Relaxed surfaces of Ta2Ni2Mg2O9 (Pbcn)

Miller indices refer to the conventional cell with roughly a = 8.8 Å, b = 5.1 Å, c = 14.3 Å. A slab's termination, or an adsorbate's site, needn't be the most stable one. Unless it was free, the lattice is the bulk crystal's, which may come from another functional.

A (100) slab (16 Mg, 16 Ni, 72 O and 16 Ta atoms), relaxed in r2SCAN+U:
120
Lattice="5.101 0 0 0 14.3524 0 0 0 31.0274" pbc="T T F"
O 4.141 1.184 7.363
O 0.96 8.36 7.363
Mg 2.537 0.112 7.624
O 0.697 3.594 7.632
O 3.88 5.77 7.551
Mg 2.564 7.288 7.624
O 4.404 10.77 7.632
O 1.221 12.946 7.551
Ni 2.385 4.477 7.723
Ni 2.716 11.654 7.723
Ta 5.04 2.097 8.661
Ta 0.061 9.273 8.661
O 1.543 6.001 8.799
O 3.558 13.177 8.799
O 1.637 1.234 8.957
O 3.538 3.562 8.952
Ta 4.954 5.104 9.045
O 3.464 8.411 8.957
O 1.563 10.738 8.952
Ta 0.147 12.28 9.045
O 0.658 3.618 10.196
O 4.443 10.794 10.196
O 4.185 1.366 10.348
O 0.916 8.542 10.348
Ni 2.467 2.683 10.384
O 4.209 6.112 10.393
Mg 2.508 7.168 10.399
Ni 2.634 9.859 10.384
O 0.892 13.289 10.393
Mg 2.593 14.344 10.399
Ni 5.071 2.694 11.848
Ni 0.03 9.87 11.848
O 1.656 1.366 11.857
O 1.699 6.114 11.851
Mg 5.068 7.132 11.863
O 3.445 8.542 11.857
O 3.402 13.29 11.851
Mg 0.033 14.308 11.863
O 3.267 3.579 12.016
O 1.834 10.755 12.016
Ta 2.543 5.078 13.108
Ta 2.558 12.254 13.108
O 4.236 1.217 13.249
O 0.865 8.393 13.249
O 1.067 3.568 13.312
O 4.034 10.744 13.312
O 4.236 5.922 13.372
O 0.865 13.098 13.372
Ta 2.549 2.068 13.523
Ta 2.552 9.244 13.523
O 3.287 3.558 14.612
O 1.814 10.734 14.612
Mg 5.076 0.008 14.749
Mg 0.025 7.184 14.749
O 1.713 1.026 14.782
Ni 5.091 4.461 14.757
O 1.664 5.775 14.768
O 3.388 8.202 14.782
Ni 0.01 11.637 14.757
O 3.437 12.951 14.768
O 4.264 1.026 16.245
O 0.837 8.202 16.245
Mg 2.525 0.008 16.278
Ni 2.541 4.461 16.271
O 4.214 5.775 16.259
Mg 2.576 7.184 16.278
Ni 2.56 11.637 16.271
O 0.887 12.951 16.259
O 0.737 3.558 16.416
O 4.364 10.734 16.416
Ta 5.1 2.068 17.504
Ta 0.001 9.244 17.504
O 3.617 3.568 17.715
O 1.685 5.922 17.656
O 1.484 10.744 17.715
O 3.416 13.098 17.656
O 1.685 1.217 17.779
O 3.416 8.393 17.779
Ta 5.094 5.078 17.92
Ta 0.007 12.254 17.92
O 0.716 3.579 19.012
O 4.385 10.755 19.012
O 4.206 1.366 19.171
Ni 2.52 2.694 19.18
O 4.249 6.114 19.176
Mg 2.517 7.132 19.164
O 0.895 8.542 19.171
Ni 2.581 9.87 19.18
O 0.852 13.29 19.176
Mg 2.584 14.308 19.164
Ni 5.017 2.683 20.643
O 1.659 6.112 20.635
Mg 5.059 7.168 20.628
Ni 0.084 9.859 20.643
O 3.442 13.289 20.635
Mg 0.042 14.344 20.628
O 1.634 1.366 20.679
O 3.467 8.542 20.679
O 3.209 3.618 20.831
O 1.892 10.794 20.831
Ta 2.403 5.104 21.982
Ta 2.698 12.28 21.982
O 4.188 1.234 22.07
O 0.988 3.562 22.075
O 0.913 8.411 22.07
O 4.113 10.738 22.075
O 4.094 6.001 22.229
O 1.007 13.177 22.229
Ta 2.489 2.097 22.366
Ta 2.612 9.273 22.366
Ni 4.936 4.477 23.305
Ni 0.165 11.654 23.305
Mg 5.088 0.112 23.403
O 3.248 3.594 23.395
Mg 0.013 7.288 23.403
O 1.853 10.77 23.395
O 1.33 5.77 23.476
O 3.771 12.946 23.476
O 1.591 1.184 23.665
O 3.51 8.36 23.665

A (110) slab (24 Mg, 24 Ni, 108 O and 24 Ta atoms), relaxed in r2SCAN+U:
180
Lattice="10.1712 0 0 0 14.3524 0 0 0 26.7376" pbc="T T F"
O 8.84 1.517 7.449
O 3.754 5.659 7.449
O 3.641 1.155 7.469
O 8.727 6.022 7.47
O 6.556 8.317 7.459
O 1.393 8.715 7.512
O 6.478 12.814 7.512
O 1.471 13.212 7.459
O 1.904 3.577 7.65
O 6.989 3.6 7.65
Mg 10.149 0.056 7.663
Ni 0.174 2.809 7.657
Ni 5.26 4.368 7.657
Mg 5.063 7.12 7.663
Mg 0.045 7.252 7.661
Ni 10.047 10 7.68
O 8.291 10.741 7.696
O 3.205 10.789 7.696
Ni 4.962 11.53 7.68
Mg 5.13 14.277 7.661
Ta 7.609 2.135 8.828
Ta 2.523 5.042 8.828
Ta 7.362 9.227 8.813
Ta 2.276 12.302 8.813
O 6.148 1.012 8.88
O 0.954 1.367 8.905
Ta 2.878 2.023 8.881
Ta 7.963 5.153 8.881
O 6.04 5.81 8.905
O 1.063 6.165 8.88
O 4.056 8.167 8.933
O 9.251 8.55 8.89
O 4.165 12.979 8.89
O 9.141 13.362 8.933
O 4.179 3.522 9.003
O 9.264 3.655 9.003
Ta 2.578 9.29 8.969
O 6.036 10.694 9.033
O 0.95 10.836 9.034
Ta 7.664 12.24 8.969
O 1.919 3.618 10.198
O 7.005 3.559 10.198
O 3.203 10.749 10.247
O 8.289 10.78 10.247
O 3.451 1.043 10.346
O 8.536 6.134 10.346
O 8.566 1.383 10.431
O 3.481 5.794 10.431
O 6.783 8.374 10.43
O 1.579 8.451 10.405
O 6.665 13.078 10.405
O 1.698 13.155 10.43
Mg 5.15 0.072 10.475
Ni 0.154 2.704 10.456
Ni 5.24 4.473 10.456
Mg 0.065 7.105 10.475
Mg 5.068 7.235 10.468
Ni 10.101 9.877 10.487
Ni 5.015 11.652 10.487
Mg 10.154 14.295 10.468
Mg 2.538 0.046 11.846
O 0.838 1.237 11.844
O 5.924 5.94 11.844
Mg 7.623 7.131 11.846
O 6.035 1.239 11.908
Ni 7.682 2.694 11.867
Ni 2.597 4.483 11.866
O 0.95 5.938 11.908
Mg 2.511 7.243 11.876
O 4.195 8.237 11.933
O 9.308 8.543 11.889
Ni 7.554 9.882 11.883
Ni 2.468 11.647 11.883
O 4.222 12.986 11.889
O 9.281 13.292 11.933
Mg 7.596 14.286 11.876
O 4.403 3.575 12.058
O 9.489 3.602 12.058
O 0.68 10.757 12.121
O 5.765 10.772 12.121
O 3.446 1.043 13.32
Ta 4.962 2.079 13.251
Ta 10.047 5.098 13.251
O 8.531 6.134 13.32
O 6.739 8.564 13.338
Ta 4.869 9.266 13.296
Ta 9.954 12.263 13.296
O 1.653 12.965 13.338
O 8.518 1.388 13.399
Ta 0.217 2.09 13.442
O 1.548 3.583 13.359
O 6.634 3.594 13.359
Ta 5.303 5.087 13.442
O 3.432 5.789 13.399
O 1.64 8.219 13.417
O 3.537 10.76 13.378
O 8.623 10.77 13.378
O 6.725 13.31 13.417
Ta 0.124 9.255 13.487
Ta 5.209 12.274 13.487
O 4.406 3.581 14.617
O 9.492 3.596 14.617
O 0.682 10.751 14.679
O 5.768 10.779 14.679
O 0.89 1.061 14.804
O 5.949 1.367 14.848
O 0.863 5.81 14.848
O 5.976 6.116 14.804
O 9.222 8.415 14.83
O 4.136 13.114 14.83
Mg 2.575 0.067 14.861
Ni 7.703 2.706 14.855
Ni 2.617 4.471 14.855
Mg 7.66 7.11 14.861
Mg 2.548 7.222 14.892
O 4.247 8.413 14.893
Ni 7.575 9.87 14.871
Ni 2.489 11.66 14.871
O 9.333 13.116 14.893
Mg 7.634 14.307 14.892
Mg 0.017 0.059 16.27
O 8.474 1.198 16.307
O 3.506 1.275 16.333
Ni 5.156 2.701 16.25
Ni 0.07 4.476 16.25
O 8.592 5.902 16.333
O 3.388 5.979 16.307
Mg 5.103 7.118 16.27
Mg 10.106 7.248 16.263
O 6.691 8.559 16.307
Ni 4.931 9.88 16.281
Ni 10.017 11.649 16.281
O 1.605 12.97 16.307
Mg 5.021 14.281 16.263
O 1.635 8.219 16.391
O 6.72 13.311 16.391
O 1.882 3.573 16.491
O 6.968 3.604 16.491
O 8.252 10.735 16.54
O 3.166 10.794 16.54
O 9.221 3.517 17.704
O 4.135 3.66 17.704
O 0.907 10.698 17.734
O 5.992 10.831 17.734
O 1.03 0.991 17.805
O 6.006 1.374 17.848
Ta 2.507 2.113 17.769
Ta 7.593 5.064 17.769
O 0.92 5.803 17.848
O 6.116 6.186 17.805
O 4.131 8.543 17.833
O 9.217 12.986 17.833
Ta 7.895 2.051 17.924
Ta 2.809 5.126 17.924
O 9.108 8.188 17.858
Ta 2.208 9.2 17.857
Ta 7.648 9.311 17.91
Ta 2.562 12.218 17.91
Ta 7.294 12.33 17.857
O 4.023 13.341 17.858
O 1.88 3.613 19.041
O 6.966 3.564 19.041
Mg 5.041 0.076 19.077
Ni 5.209 2.824 19.057
Ni 0.124 4.353 19.057
Mg 10.127 7.101 19.077
Mg 5.108 7.233 19.075
Ni 4.911 9.985 19.081
O 3.182 10.754 19.088
O 8.268 10.776 19.088
Ni 9.997 11.544 19.081
Mg 0.022 14.297 19.075
O 3.693 1.539 19.226
O 8.779 5.638 19.226
O 8.701 1.141 19.279
O 3.615 6.036 19.279
O 1.445 8.331 19.268
O 6.417 8.694 19.288
O 1.332 12.836 19.288
O 6.53 13.198 19.268

A (102) slab (16 Mg, 16 Ni, 72 O and 16 Ta atoms), relaxed in r2SCAN+U:
120
Lattice="5.101 0 0 0 22.7096 0 0 0 26.0227" pbc="T T F"
O 1.195 21.479 7.486
O 4.429 2.233 7.691
O 0.916 13.665 7.73
O 1.96 10.695 7.846
Ni 0.086 0.211 7.919
Ni 0.471 11.81 8.049
O 3.171 7.567 8.232
O 1.814 3.618 8.322
O 3.457 15.083 8.299
O 1.902 18.863 8.288
Mg 2.614 5.368 8.534
Mg 2.575 17.028 8.455
O 3.422 22.485 8.455
Ni 2.733 1.608 8.636
Ni 2.629 13.298 8.633
Ta 2.462 20.769 8.693
O 4.461 5.016 8.876
Ta 2.342 9.114 8.86
O 0.781 16.411 8.883
Ta 0.12 3.246 9.046
Ta 0.028 14.762 9.105
O 4.338 12.52 9.349
Mg 0.204 18.4 9.279
O 4.198 19.985 9.279
O 0.665 8.587 9.395
O 0.895 1.232 9.477
Mg 4.948 6.776 9.523
O 1.709 6.144 10.115
O 3.529 17.39 10.11
O 3.699 2.293 10.239
O 1.509 13.621 10.227
O 3.282 9.673 10.34
O 1.692 21.074 10.35
O 0.778 3.295 11.028
O 4.403 14.594 10.967
Mg 5.029 20.488 11.027
Mg 5.017 9.068 11.226
O 0.793 10.879 11.208
O 0.925 18.527 11.202
Ta 0.041 1.193 11.29
O 4.175 7.196 11.324
Ta 0.001 12.543 11.277
O 4.288 22.284 11.341
Ta 2.632 17.875 11.643
Ni 2.557 2.79 11.822
Ta 2.469 6.41 11.79
Ni 2.594 14.2 11.834
Mg 2.506 21.647 12.038
O 1.732 0.861 12.127
Mg 2.498 10.244 12.071
O 3.425 12.159 12.084
O 1.867 16.032 12.143
O 3.258 4.691 12.192
O 3.471 19.536 12.206
O 1.603 8.212 12.285
Ni 0.061 15.391 12.731
Ni 5.066 3.943 12.785
O 4.232 2.036 12.878
O 0.913 13.305 12.854
O 1.018 5.677 13.03
O 4.083 17.034 12.996
O 0.869 20.674 13.147
O 4.188 9.406 13.172
Ni 0.035 18.767 13.241
Ni 5.04 7.319 13.295
O 3.498 14.499 13.742
O 1.63 3.175 13.82
O 1.843 18.02 13.834
O 3.234 6.679 13.883
O 1.676 10.552 13.942
O 3.369 21.85 13.899
Mg 2.595 1.064 13.988
Mg 2.603 12.468 13.956
Ni 2.507 8.511 14.192
Ta 2.632 16.301 14.236
Ni 2.544 19.92 14.203
Ta 2.469 4.835 14.383
O 0.813 0.427 14.684
Ta 5.1 10.168 14.749
O 0.926 15.515 14.702
Ta 5.061 21.518 14.736
O 4.176 4.184 14.824
O 4.309 11.832 14.819
Mg 0.084 13.643 14.801
Mg 0.073 2.222 15.001
O 4.323 19.415 14.998
O 0.698 8.117 15.059
O 3.409 1.637 15.676
O 1.819 13.038 15.687
O 3.592 9.09 15.799
O 1.402 20.418 15.786
O 1.572 5.32 15.916
O 3.392 16.567 15.911
Mg 0.153 15.935 16.503
O 4.207 21.479 16.548
O 4.436 14.124 16.632
O 0.903 2.726 16.748
Mg 4.897 4.311 16.747
O 0.763 10.191 16.677
Ta 5.073 7.949 16.921
Ta 4.982 19.465 16.979
O 4.32 6.3 17.142
O 0.64 17.695 17.15
Ta 2.76 13.597 17.166
Ta 2.64 1.941 17.334
Ni 2.472 9.413 17.392
Ni 2.369 21.101 17.389
Mg 2.487 17.342 17.493
O 1.68 0.225 17.569
Mg 2.526 5.683 17.571
O 3.199 3.847 17.738
O 1.644 7.628 17.727
O 3.287 19.093 17.704
O 1.931 15.145 17.794
Ni 4.63 10.901 17.977
Ni 5.016 22.499 18.106
O 3.141 12.016 18.18
O 4.185 9.046 18.296
O 0.673 20.477 18.334
O 3.907 1.231 18.54

A (101) slab (16 Mg, 16 Ni, 72 O and 16 Ta atoms), relaxed in r2SCAN+U:
120
Lattice="5.101 0 0 0 16.8352 0 0 0 31.3099" pbc="T T F"
O 3.156 8.422 7.43
O 4.216 16.415 7.719
Ni 2.603 15.63 8.398
O 1.74 0.593 8.669
O 1.673 6.21 8.978
Ta 2.447 8.077 8.973
O 0.797 8.991 9.028
O 0.933 14.679 8.953
Ta 0.088 16.693 9.244
Mg 2.694 2.164 9.433
Ni 5.066 5.455 9.422
Mg 4.932 10.533 9.555
O 4.422 1.48 9.839
O 3.519 4.169 9.906
O 4.317 12.352 9.903
O 3.949 6.898 10.022
O 3.669 15.284 10.006
O 3.325 9.576 10.166
Ta 0.068 13.95 10.529
Ni 0.003 8.329 10.838
Mg 2.62 11.493 10.775
Mg 5.021 2.977 10.89
Ta 2.519 5.685 10.906
O 0.826 4.753 11.147
O 0.769 15.954 11.116
O 1.768 2.191 11.168
O 1.717 13.242 11.245
O 1.757 7.457 11.296
O 0.881 10.365 11.403
Ni 2.579 15.281 11.686
Ni 2.53 9.129 12.085
O 4.26 14.146 12.363
O 3.438 11.189 12.541
O 3.35 5.426 12.552
O 3.299 0.088 12.653
O 4.238 2.758 12.682
O 4.35 8.5 12.699
Ta 2.52 1.911 12.836
Ni 0.011 16.057 12.955
Mg 5.084 4.601 13.144
Mg 2.585 13.007 13.148
Ta 0.018 10.587 13.203
O 0.865 12.12 13.736
O 1.693 14.936 13.673
O 1.077 0.745 13.761
O 1.467 9.181 13.793
O 1.652 3.395 13.857
O 0.802 6.233 13.872
Mg 2.56 5.402 14.382
Ta 5.086 7.787 14.402
Mg 0.029 13.772 14.424
Ni 5.087 2.256 14.553
Ta 2.569 16.392 14.735
O 3.277 1.414 14.893
O 4.353 9.873 14.896
O 3.387 12.906 14.967
O 4.258 15.552 14.95
O 4.215 4.185 15.135
O 3.394 7.203 15.063
Ni 2.554 9.168 15.488
Ni 2.547 3.066 15.822
O 1.707 5.031 16.247
O 0.885 8.05 16.175
O 1.714 16.164 16.343
O 0.748 2.361 16.414
O 1.824 10.82 16.416
O 0.843 13.518 16.359
Ta 2.532 12.678 16.575
Ni 0.013 9.979 16.757
Ta 0.014 4.448 16.907
Mg 2.541 6.833 16.928
Mg 5.072 15.298 16.886
O 4.299 6.002 17.438
O 3.634 3.054 17.516
O 3.449 8.84 17.453
O 4.024 11.49 17.548
O 4.236 0.114 17.574
O 3.407 14.133 17.637
Ta 5.083 1.648 18.107
Mg 0.017 7.633 18.166
Mg 2.516 16.063 18.162
Ni 5.09 13.013 18.355
Ta 2.581 10.324 18.474
O 0.751 3.734 18.611
O 0.863 9.476 18.628
O 1.802 12.146 18.657
O 1.663 1.046 18.769
O 1.751 6.808 18.758
O 0.841 14.924 18.947
Ni 2.571 3.105 19.225
Ni 2.522 13.789 19.623
O 4.22 1.869 19.907
O 3.344 4.777 20.014
O 3.333 10.043 20.142
O 3.384 15.828 20.065
O 4.275 7.481 20.162
O 4.332 13.116 20.194
Ta 2.582 6.549 20.404
Mg 0.08 9.257 20.42
Mg 2.481 0.741 20.534
Ni 5.098 3.905 20.472
Ta 5.032 15.12 20.78
O 1.776 2.659 21.144
O 1.152 5.336 21.288
O 1.432 13.785 21.303
O 1.582 8.065 21.404
O 0.784 16.717 21.407
O 0.678 10.754 21.471
Mg 0.169 1.701 21.755
Ni 0.035 6.779 21.887
Mg 2.407 10.071 21.877
Ta 5.013 12.377 22.066
O 4.304 3.243 22.282
Ta 2.653 4.157 22.337
O 3.428 6.024 22.332
O 4.168 14.39 22.357
O 3.361 11.641 22.641
Ni 2.498 13.439 22.912
O 0.885 12.655 23.591
O 1.945 3.813 23.88
